Relaxed structures from a DFT study of the aqueous equilibrium [Zr(OH)4(H2O)2] + C4H6O6 ⇌ [Zr(C4H3O6)(OH)(H2O)4] + H2O; ligand, in any protonation state: L-tartrate

They can include metastable forms and fragments. Learned potentials proposed many of the starting structures.

A dissolved species (4 C, 10 H, 10 O and 1 Zr atoms, singlet), relaxed in B3LYP-D4 in a continuum of water:
25
pbc="F F F"
Zr -1.923 -0.293 0.045
O -0.41 1.252 0.256
C 0.593 1.483 -0.521
O 0.488 1.939 -1.668
C 1.968 1.083 0.013
O 3.001 1.775 -0.646
C 2.197 -0.466 -0.114
O 3.418 -0.821 0.487
C 1.027 -1.247 0.483
O -0.036 -1.328 -0.242
O 1.115 -1.701 1.633
H 2.019 1.338 1.082
H 2.267 -0.701 -1.187
O -2.984 -1.691 -0.841
O -3.308 0.741 0.986
O -1.541 -1.244 2.043
O -1.939 0.737 -1.952
H 2.762 1.849 -1.586
H 3.26 -0.952 1.438
H -2.916 -2.214 -1.652
H -3.338 1.279 1.789
H -1.834 -0.807 2.859
H -0.609 -1.554 2.174
H -2.13 0.236 -2.761
H -1.145 1.306 -2.119

A dissolved species (4 C, 8 H, 9 O and 1 Zr atoms, singlet), relaxed in B3LYP-D4 in a continuum of water:
22
pbc="F F F"
Zr 0.886 0.914 -1.013
O -0.061 -0.986 -1.392
C -0.895 -1.566 -0.587
O -1.341 -2.7 -0.734
C -1.261 -0.726 0.643
O -1.113 0.636 0.236
C -0.338 -1.018 1.854
O -0.698 -2.245 2.436
C 1.168 -0.979 1.539
O 1.905 -1.789 2.098
O 1.581 -0.062 0.726
H -2.298 -0.93 0.943
H -0.507 -0.184 2.564
O 2.514 0.78 -2.107
O -0.502 1.524 -2.681
O 0.826 2.752 -0.337
H -1.335 1.25 0.957
H 0.129 -2.67 2.729
H 3.225 1.383 -2.365
H -1.173 0.899 -3.004
H -0.921 2.4 -2.653
H 0.208 3.317 0.147

A dissolved species (4 C, 12 H, 11 O and 1 Zr atoms, singlet), relaxed in B3LYP-D4 in a continuum of water:
28
pbc="F F F"
Zr -0.294 0.267 1.548
O 1.421 1.321 0.626
C 1.38 1.679 -0.613
O 2.277 2.295 -1.197
C 0.079 1.273 -1.329
O -0.788 0.659 -0.435
C 0.386 0.341 -2.515
O 1.044 -0.852 -2.132
C -0.918 0.017 -3.253
O -1.203 -1.275 -3.354
O -1.647 0.867 -3.727
H -0.357 2.198 -1.752
H 1.026 0.876 -3.234
O 1.467 0.465 3.031
O -0.659 -1.013 3.12
O 0.933 -1.566 0.613
O -1.168 1.902 2.284
O -2.223 -0.851 0.915
H -1.372 2.038 3.22
H -1.425 -1.595 3.206
H -2.411 -1.772 1.157
H 1.876 -1.603 0.847
H 0.857 -1.079 -1.195
H 1.57 -0.257 3.672
H 2.346 0.672 2.675
H -0.468 -1.776 -2.934
H -2.305 -0.781 -0.052
H 0.579 -2.45 0.81

A dissolved species (4 C, 8 H, 9 O and 1 Zr atoms, singlet), relaxed in B3LYP-D4 in a continuum of water:
22
pbc="F F F"
Zr 0.871 -1.369 0.148
O -0.863 -0.691 1.244
C -1.568 0.353 0.939
O -2.492 0.8 1.614
C -1.118 1.051 -0.356
O -0.48 0.092 -1.206
C -0.088 2.172 -0.094
O -0.736 3.283 0.472
C 1.12 1.748 0.761
O 1.597 2.559 1.551
O 1.595 0.56 0.563
H -1.984 1.496 -0.864
H 0.334 2.423 -1.087
O 1.77 -2.423 1.546
O -0.636 -2.911 -0.497
O 1.845 -1.731 -1.512
H -1.146 -0.386 -1.729
H -0.11 3.687 1.1
H 2.51 -3.046 1.532
H -0.594 -3.287 -1.392
H -1.576 -2.807 -0.273
H 1.751 -1.575 -2.461

A dissolved species (4 C, 10 H, 10 O and 1 Zr atoms, singlet), relaxed in B3LYP-D4 in a continuum of water:
25
pbc="F F F"
Zr 1.019 -0.264 -0.456
O 0.161 1.641 -1.084
C -0.501 2.318 -0.195
O -1.106 3.366 -0.424
C -0.479 1.647 1.188
O 0.637 0.808 1.244
C -1.762 0.807 1.436
O -2.877 1.642 1.654
C -2.066 -0.226 0.333
O -1.073 -0.853 -0.195
O -3.249 -0.42 0.032
H -0.443 2.425 1.969
H -1.542 0.211 2.343
O 1.546 -1.625 1.326
O 0.569 -0.327 -2.711
O 1.177 -2.462 -1.231
O 2.903 0.103 -0.786
H -3.635 1.205 1.223
H 1.662 -1.134 2.157
H 2.28 -2.258 1.263
H -0.063 0.335 -3.038
H 0.314 -1.183 -3.091
H 2.069 -2.849 -1.242
H 0.608 -3.119 -0.794
H 3.849 0.21 -0.92

A dissolved species (4 C, 12 H, 11 O and 1 Zr atoms, singlet), relaxed in B3LYP-D4 in a continuum of water:
28
pbc="F F F"
Zr -1.064 0.616 0.771
O -0.216 -1.418 0.68
C 0.97 -1.573 0.19
O 1.533 -2.664 0.057
C 1.66 -0.262 -0.22
O 0.806 0.814 0.04
C 2.178 -0.269 -1.687
O 3.548 -0.626 -1.718
C 1.394 -1.173 -2.666
O 0.133 -1.061 -2.719
O 2.074 -1.952 -3.371
H 2.569 -0.177 0.404
H 2.051 0.768 -2.047
O -2.77 1.721 0.727
O -0.749 0.328 2.996
O -2.69 -0.9 1.297
O -0.344 2.668 1.461
O -1.506 0.293 -1.351
H 3.613 -1.302 -2.423
H -2.781 2.647 0.447
H -0.022 0.801 3.434
H -0.748 -0.577 3.351
H -3.609 -0.678 1.073
H -2.543 -1.827 1.045
H 0.595 2.777 1.687
H -0.859 3.177 2.109
H -0.821 -0.237 -1.908
H -2.401 0.083 -1.658

A dissolved species (4 C, 8 H, 9 O and 1 Zr atoms, singlet), relaxed in B3LYP-D4 in a continuum of water:
22
pbc="F F F"
Zr 0.425 0.302 1.308
O 1.363 -1.274 0.093
C 1.489 -1.062 -1.19
O 1.942 -1.871 -1.996
C 0.956 0.332 -1.602
O 0.972 1.141 -0.444
C -0.501 0.251 -2.13
O -0.536 -0.341 -3.408
C -1.486 -0.459 -1.175
O -1.342 -0.27 0.092
O -2.378 -1.152 -1.678
H 1.588 0.756 -2.399
H -0.847 1.302 -2.18
O -0.256 -1.437 2.587
O -1.057 1.806 2.057
O 1.757 0.925 2.566
H -1.35 -0.878 -3.44
H 0.303 -1.768 3.311
H -0.676 -2.213 2.177
H -1.86 2.052 1.567
H -0.817 2.553 2.631
H 2.312 1.304 3.256

A dissolved species (4 C, 10 H, 10 O and 1 Zr atoms, singlet), relaxed in B3LYP-D4 in a continuum of water:
25
pbc="F F F"
Zr 0.445 1.068 -1.055
O -0.438 -0.893 -1.362
C -0.447 -1.987 -0.676
O -0.707 -3.093 -1.156
C -0.121 -1.859 0.827
O -1.182 -1.195 1.522
C 1.228 -1.145 1.051
O 1.221 0.165 0.553
C 1.6 -1.056 2.544
O 0.614 -0.779 3.39
O 2.745 -1.175 2.939
H -0.059 -2.871 1.247
H 2.016 -1.746 0.566
O -0.96 1.512 -2.814
O 0.538 2.987 -0.529
O 1.982 0.913 -2.308
O -1.653 1.19 0.109
H -1.392 -0.334 1.095
H -0.256 -0.795 2.902
H -1.526 0.796 -3.148
H -1.517 2.307 -2.777
H -0.01 3.56 0.024
H 2.141 1.375 -3.143
H -1.807 1.999 0.625
H -2.454 1.057 -0.426

A dissolved species (4 C, 12 H, 11 O and 1 Zr atoms, singlet), relaxed in B3LYP-D4 in a continuum of water:
28
pbc="F F F"
Zr -0.539 0.592 -0.857
O 2.844 -3.043 0.728
C 2.294 -2.099 0.12
O 2.899 -1.108 -0.393
C 0.747 -2.153 -0.01
O 0.266 -1.23 -0.938
C 0.112 -1.96 1.387
O 0.783 -0.894 2.076
C -1.386 -1.633 1.227
O -1.669 -0.514 0.644
O -2.241 -2.418 1.647
H 0.489 -3.175 -0.338
H 0.216 -2.887 1.963
O 0.294 1.555 1.069
O 1.622 0.902 -1.366
O -1.467 0.428 -2.596
O -2.364 1.845 -0.128
O -0.315 2.842 -1.534
H 0.575 -0.953 3.021
H 0.549 0.761 1.611
H -0.354 2.045 1.6
H 2.159 0.11 -0.993
H 2.078 1.727 -1.137
H -2.007 1.084 -3.059
H -2.786 2.45 -0.759
H -3.072 1.313 0.271
H 0.173 2.973 -2.365
H 0.1 3.44 -0.891

A dissolved species (4 C, 10 H, 10 O and 1 Zr atoms, singlet), relaxed in B3LYP-D4 in a continuum of water:
25
pbc="F F F"
Zr -0.702 -1.145 -0.315
O 0.861 -1.002 1.202
C 1.242 0.108 1.747
O 2.191 0.219 2.522
C 0.43 1.34 1.317
O -0.856 0.908 0.86
C 1.083 2.1 0.144
O 2.187 2.839 0.601
C 1.475 1.19 -1.034
O 0.687 0.215 -1.31
O 2.506 1.459 -1.659
H 0.319 2.034 2.161
H 0.294 2.772 -0.247
O -2.328 -1.401 0.821
O -0.127 -3.28 0.316
O -2.171 0.121 -1.574
O -0.752 -2.246 -1.995
H -1.471 0.82 1.608
H 2.864 2.786 -0.099
H -2.964 -2.11 0.645
H 0.125 -3.874 -0.411
H 0.568 -3.35 0.991
H -2.625 0.831 -1.089
H -1.788 0.545 -2.361
H -1.049 -1.88 -2.841

A dissolved species (4 C, 8 H, 9 O and 1 Zr atoms, singlet), relaxed in B3LYP-D4 in a continuum of water:
22
pbc="F F F"
Zr 0.43 1.49 0.879
O 1.222 -2.195 -0.474
C -0.084 -2.291 -0.732
O -0.698 -3.337 -0.704
C -0.758 -0.961 -1.05
O 0.157 0.103 -1.257
C -1.573 -0.503 0.187
O -0.658 -0.229 1.204
C -2.289 0.823 -0.181
O -3.39 0.849 -0.729
O -1.581 1.868 0.125
H -1.41 -1.117 -1.923
H -2.312 -1.273 0.46
O 0.579 2.477 2.582
O 1.243 2.738 -0.44
O 2.18 0.085 1.003
H 1.589 -3.079 -0.274
H 0.763 -0.056 -1.996
H 0.26 2.219 3.459
H 1.234 2.731 -1.408
H 3.068 0.403 0.769
H 2.027 -0.746 0.503

A dissolved species with 12 outer waters (4 C, 34 H, 22 O and 1 Zr atoms, singlet), relaxed in B3LYP-D4 in a continuum of water:
61
pbc="F F F"
Zr 0.642 0.239 -0.048
O -0.109 2.249 -0.622
C -0.77 2.934 0.253
O -1.22 4.067 0.052
C -0.949 2.166 1.57
O 0.112 1.256 1.669
C -2.29 1.379 1.615
O -3.397 2.229 1.813
C -2.504 0.489 0.385
O -1.51 -0.233 -0.005
O -3.618 0.479 -0.153
H -0.953 2.872 2.416
H -2.185 0.688 2.472
O 1.539 -0.932 1.6
O 0.477 0.238 -2.299
O 0.737 -1.916 -0.791
O 2.556 0.815 -0.508
H -4.068 1.983 1.149
H 1.792 -0.523 2.477
H 2.247 -1.605 1.389
H 0.438 1.104 -2.786
H -0.145 -0.402 -2.721
H 1.62 -2.042 -1.215
H 0.603 -2.686 -0.154
H 3.171 0.993 0.221
O 3.467 -2.686 0.976
H 4.295 -2.482 1.437
H 3.617 -2.413 0.042
O 0.572 2.759 -3.245
H 0.223 2.911 -2.341
H 1.55 2.777 -3.113
O -3.788 -1.466 -2.175
H -3.734 -0.754 -1.497
H -2.859 -1.599 -2.467
O -4.179 -3.656 -0.601
H -4.081 -2.894 -1.231
H -3.944 -4.442 -1.117
O 2.207 2.591 2.778
H 1.47 2.152 2.282
H 2.888 2.767 2.112
O -1.117 -1.865 -2.928
H -0.921 -2.432 -3.69
H -0.576 -2.214 -2.189
O 3.358 -1.64 -1.561
H 3.246 -0.685 -1.338
H 3.835 -1.679 -2.403
O -2.207 -2.82 1.135
H -2.905 -3.178 0.534
H -1.946 -1.972 0.727
O 3.234 2.523 -2.52
H 3.781 2.024 -3.145
H 3.019 1.879 -1.796
O 2.319 0.117 3.932
H 3.202 -0.206 4.168
H 2.447 1.053 3.641
O 0.225 -3.913 0.84
H -0.723 -3.646 0.987
H 0.186 -4.756 0.364
O -2.895 5.021 2.076
H -2.237 4.866 1.363
H -3.247 4.117 2.191

A dissolved species with 12 outer waters (4 C, 34 H, 22 O and 1 Zr atoms, singlet), relaxed in B3LYP-D4 in a continuum of water:
61
pbc="F F F"
Zr 0.914 1.021 0.256
O -0.465 2.499 -0.601
C -1.154 3.254 0.182
O -1.956 4.115 -0.208
C -0.913 2.939 1.66
O 0.356 2.368 1.764
C -1.981 1.93 2.179
O -3.237 2.549 2.324
C -2.085 0.681 1.296
O -0.99 0.103 0.942
O -3.212 0.277 0.975
H -1.005 3.856 2.264
H -1.602 1.584 3.159
O 2.085 0.322 2.072
O 0.654 0.613 -1.899
O 1.345 -1.189 -0.017
O 2.603 2.009 -0.232
H -3.892 1.951 1.917
H 2.061 0.891 2.885
H 2.046 -0.621 2.363
H 0.31 1.28 -2.56
H 0.889 -0.218 -2.398
H 2.168 -1.366 -0.558
H 0.604 -1.705 -0.465
H 3.117 2.553 0.382
O -0.999 -2.406 2.376
H -1.032 -1.604 1.817
H -0.048 -2.488 2.596
O -1.411 -4.434 0.629
H -1.065 -5.268 0.978
H -1.265 -3.751 1.339
O -0.223 2.257 -3.796
H 0.514 2.768 -4.165
H -0.883 2.934 -3.496
O 4.208 0.916 -2.113
H 3.655 1.374 -1.424
H 5.123 1.168 -1.916
O -2.121 4.045 -2.958
H -2.065 4.117 -1.972
H -1.982 4.946 -3.286
O -0.533 -2.59 -1.248
H -0.707 -3.388 -0.703
H -1.408 -2.119 -1.263
O -3.973 -3.993 -0.281
H -3.087 -4.273 0.051
H -4.179 -4.608 -1.001
O 1.64 2.113 4.045
H 2.317 2.8 4.14
H 1.082 2.391 3.266
O 1.193 -1.669 -3.221
H 2.067 -1.834 -2.809
H 0.567 -2.185 -2.667
O -3.041 -1.521 -1.188
H -3.114 -0.918 -0.414
H -3.469 -2.359 -0.897
O 3.46 -1.609 -1.588
H 4.189 -2.183 -1.309
H 3.855 -0.715 -1.781
O 1.802 -2.352 2.452
H 2.512 -2.98 2.652
H 1.758 -2.282 1.475

A dissolved species with 12 outer waters (4 C, 34 H, 22 O and 1 Zr atoms, singlet), relaxed in B3LYP-D4 in a continuum of water:
61
pbc="F F F"
Zr -0.118 0.094 -0.222
O 1.477 1.494 -0.527
C 2.628 1.569 -1.086
O 2.837 2.118 -2.176
C 3.823 0.953 -0.341
O 5.023 1.509 -0.836
C 3.895 -0.601 -0.476
O 5.116 -1.046 0.082
C 2.734 -1.338 0.199
O 1.571 -1.201 -0.324
O 2.972 -2.032 1.195
H 3.736 1.202 0.728
H 3.877 -0.851 -1.55
O -1.329 -1.519 -0.25
O -1.328 1.576 0.36
O 0.27 -0.069 1.977
O -0.501 0.282 -2.35
H 4.836 1.818 -1.741
H 4.882 -1.576 0.87
H -0.99 -2.398 -0.556
H -1.319 2.157 1.154
H -0.529 0.083 2.578
H 0.723 -0.867 2.294
H -1.409 0.044 -2.712
H -0.184 1.121 -2.818
O 0.842 -3.851 1.688
H 0.048 -3.384 2.032
H 1.54 -3.167 1.595
O 0.338 2.542 -3.373
H -0.194 3.077 -2.735
H 1.246 2.518 -2.993
O -1.852 0.425 3.434
H -2.592 0.253 2.812
H -1.767 1.404 3.4
O -4.448 3.026 2.221
H -4.365 2.129 1.817
H -4.786 3.593 1.511
O -3.913 -1.277 -0.852
H -2.965 -1.462 -0.595
H -4.36 -2.136 -0.854
O -2.934 -0.262 -3.217
H -3.397 -0.667 -2.443
H -2.967 -0.932 -3.917
O -1.744 3.081 2.645
H -1.358 3.912 2.957
H -2.714 3.245 2.527
O -1.623 -2.655 2.285
H -1.642 -1.981 2.981
H -1.595 -2.144 1.442
O -3.719 0.55 1.281
H -2.9 0.888 0.845
H -4.048 -0.125 0.653
O -1.266 3.697 -1.443
H -1.344 2.925 -0.831
H -2.167 3.859 -1.759
O 6.749 -2.364 -1.738
H 6.169 -1.941 -1.065
H 6.757 -3.303 -1.497
O -0.3 -4.003 -0.819
H 0.197 -4.03 0.038
H 0.384 -3.964 -1.504

A dissolved species with 12 outer waters (4 C, 34 H, 22 O and 1 Zr atoms, singlet), relaxed in B3LYP-D4 in a continuum of water:
61
pbc="F F F"
Zr -0.249 0.221 0.095
O 0.913 1.822 0.989
C 1.901 2.471 0.474
O 1.787 3.275 -0.46
C 3.289 2.146 1.028
O 4.207 3.172 0.738
C 3.818 0.78 0.47
O 5.069 0.476 1.041
C 2.782 -0.336 0.658
O 1.838 -0.364 -0.218
O 2.833 -1.106 1.631
H 3.217 2.053 2.123
H 3.978 0.905 -0.611
O -0.953 -1.095 -1.267
O -1.849 0.827 1.104
O 0.073 -1.296 1.657
O -0.306 1.736 -1.51
H 3.982 3.534 -0.137
H 4.98 0.345 2.015
H -0.91 -2.037 -0.968
H -2.753 0.622 0.784
H -0.576 -1.453 2.43
H 1.007 -1.471 1.915
H -0.376 1.555 -2.522
H 0.31 2.489 -1.365
O -1.98 1.049 3.795
H -2.842 1.418 4.041
H -1.956 1.079 2.803
O -0.555 1.291 -4.015
H -1.543 1.29 -4.098
H -0.286 0.342 -4.079
O 6.049 -1.938 0.056
H 5.739 -1.069 0.396
H 6.908 -1.751 -0.351
O -1.754 -1.674 3.428
H -1.921 -0.744 3.715
H -2.461 -1.862 2.764
O -3.412 -1.007 -2.383
H -2.489 -1.075 -2.019
H -3.676 -1.91 -2.615
O -4.271 0.173 -0.103
H -4.127 -0.287 -0.969
H -5.226 0.312 -0.014
O -0.537 -3.561 -0.102
H -0.317 -3.042 0.695
H -1.234 -4.174 0.179
O -3.305 1.31 -3.916
H -3.417 0.412 -3.532
H -3.332 1.883 -3.116
O 4.488 -0.207 3.674
H 5.09 -0.885 4.017
H 3.827 -0.697 3.139
O 0.21 -1.321 -3.741
H -0.198 -1.301 -2.839
H -0.303 -1.978 -4.236
O -3.526 -2.208 1.35
H -3.822 -1.381 0.913
H -2.917 -2.608 0.71
O -3.148 2.582 -1.417
H -2.194 2.397 -1.322
H -3.577 1.869 -0.903

A dissolved species with 12 outer waters (4 C, 36 H, 23 O and 1 Zr atoms, singlet), relaxed in B3LYP-D4 in a continuum of water:
64
pbc="F F F"
Zr -0.288 0.152 -0.055
O 1.102 0.84 -1.711
C 0.733 1.84 -2.439
O 1.43 2.379 -3.306
C -0.713 2.262 -2.151
O -1.01 1.927 -0.825
C -1.678 1.507 -3.113
O -1.606 2.025 -4.422
C -1.393 0.002 -3.101
O -1.267 -0.56 -1.965
O -1.278 -0.595 -4.188
H -0.839 3.341 -2.332
H -2.691 1.649 -2.696
O -2.346 -0.794 0.381
O -0.063 -1.248 1.831
O 0.772 -1.67 -0.746
O 1.383 0.844 0.947
O -1.296 1.265 1.796
H -1.468 1.262 -5.014
H -2.605 -0.906 1.332
H -2.435 -1.682 -0.062
H 0.864 -1.312 2.136
H -0.343 -2.18 1.664
H 0.784 -1.94 -1.704
H 1.34 -2.292 -0.227
H 1.934 1.515 0.491
H -1.954 1.958 1.52
H -0.644 1.704 2.385
O 3.222 2.772 -0.007
H 3.512 2.876 0.926
H 3.705 2.004 -0.373
O -2.167 -3.118 -0.952
H -1.653 -2.578 -1.581
H -1.506 -3.49 -0.328
O 1.014 2.079 3.228
H 1.222 1.539 2.407
H 1.072 1.457 3.969
O -2.999 2.992 0.598
H -2.298 2.787 -0.072
H -3.705 2.35 0.36
O 2.24 -3.357 0.767
H 2.599 -2.644 1.347
H 3.003 -3.78 0.345
O -0.464 -3.883 1.15
H 0.508 -3.966 1.04
H -0.724 -4.57 1.781
O 2.777 -1.073 2.137
H 2.408 -0.267 1.679
H 3.129 -0.775 2.988
O 3.781 0.29 -1.342
H 3.793 -0.376 -0.638
H 2.821 0.425 -1.532
O -2.997 -0.594 3.001
H -2.553 -1.221 3.593
H -2.356 0.139 2.883
O -4.545 0.843 -0.325
H -5.281 0.502 0.204
H -3.799 0.231 -0.141
O 0.768 -2.394 -3.345
H 0.016 -1.892 -3.733
H 0.53 -3.327 -3.455
O 3.573 3.206 2.744
H 2.701 2.852 3.032
H 4.227 2.669 3.216

A dissolved species with 12 outer waters (4 C, 36 H, 23 O and 1 Zr atoms, singlet), relaxed in B3LYP-D4 in a continuum of water:
64
pbc="F F F"
Zr -0.776 0.686 0.693
O 0.52 2.083 -0.484
C -0.039 2.832 -1.359
O 0.578 3.57 -2.148
C -1.566 2.68 -1.4
O -1.985 2.119 -0.186
C -1.975 1.74 -2.568
O -1.865 2.386 -3.815
C -1.166 0.439 -2.543
O -0.901 -0.068 -1.41
O -0.799 -0.061 -3.627
H -2.04 3.66 -1.576
H -3.025 1.458 -2.367
O -2.138 -1.138 0.546
O -0.312 -0.7 2.564
O 1.1 -0.531 0.202
O 0.303 1.802 2.114
O -2.478 0.971 2.204
H -1.482 1.737 -4.433
H -2.556 -1.522 1.363
H -1.675 -1.882 0.102
H 0.534 -0.502 2.992
H -0.352 -1.686 2.478
H 1.473 -0.376 -0.715
H 1.825 -0.338 0.845
H 0.54 2.679 1.777
H -3.221 1.562 1.924
H -2.153 1.309 3.078
O 2.077 -0.228 -2.274
H 1.291 -0.199 -2.847
H 2.484 0.679 -2.343
O 4.159 2.322 0.246
H 5.094 2.072 0.284
H 3.706 1.717 0.881
O -1.157 1.999 4.336
H -0.887 1.324 4.977
H -0.471 1.964 3.613
O -3.15 -2.447 2.676
H -2.304 -2.94 2.751
H -3.192 -1.898 3.474
O -0.164 -2.978 -0.401
H -0.262 -2.954 -1.39
H 0.356 -2.173 -0.188
O -0.58 -3.413 2.302
H -0.452 -3.521 1.335
H 0.031 -4.03 2.73
O 3.108 2.282 -2.323
H 2.284 2.817 -2.265
H 3.493 2.318 -1.415
O 2.751 0.674 1.976
H 3.121 0.391 2.825
H 1.901 1.152 2.18
O -0.179 -2.811 -3.134
H -0.373 -1.868 -3.332
H 0.802 -2.879 -3.192
O 2.235 -4.441 -0.595
H 2.788 -4.204 0.165
H 1.363 -4.022 -0.413
O -4.296 2.608 0.995
H -3.492 2.577 0.41
H -4.318 3.507 1.356
O 2.63 -2.912 -2.922
H 2.603 -3.424 -2.082
H 2.629 -1.97 -2.65
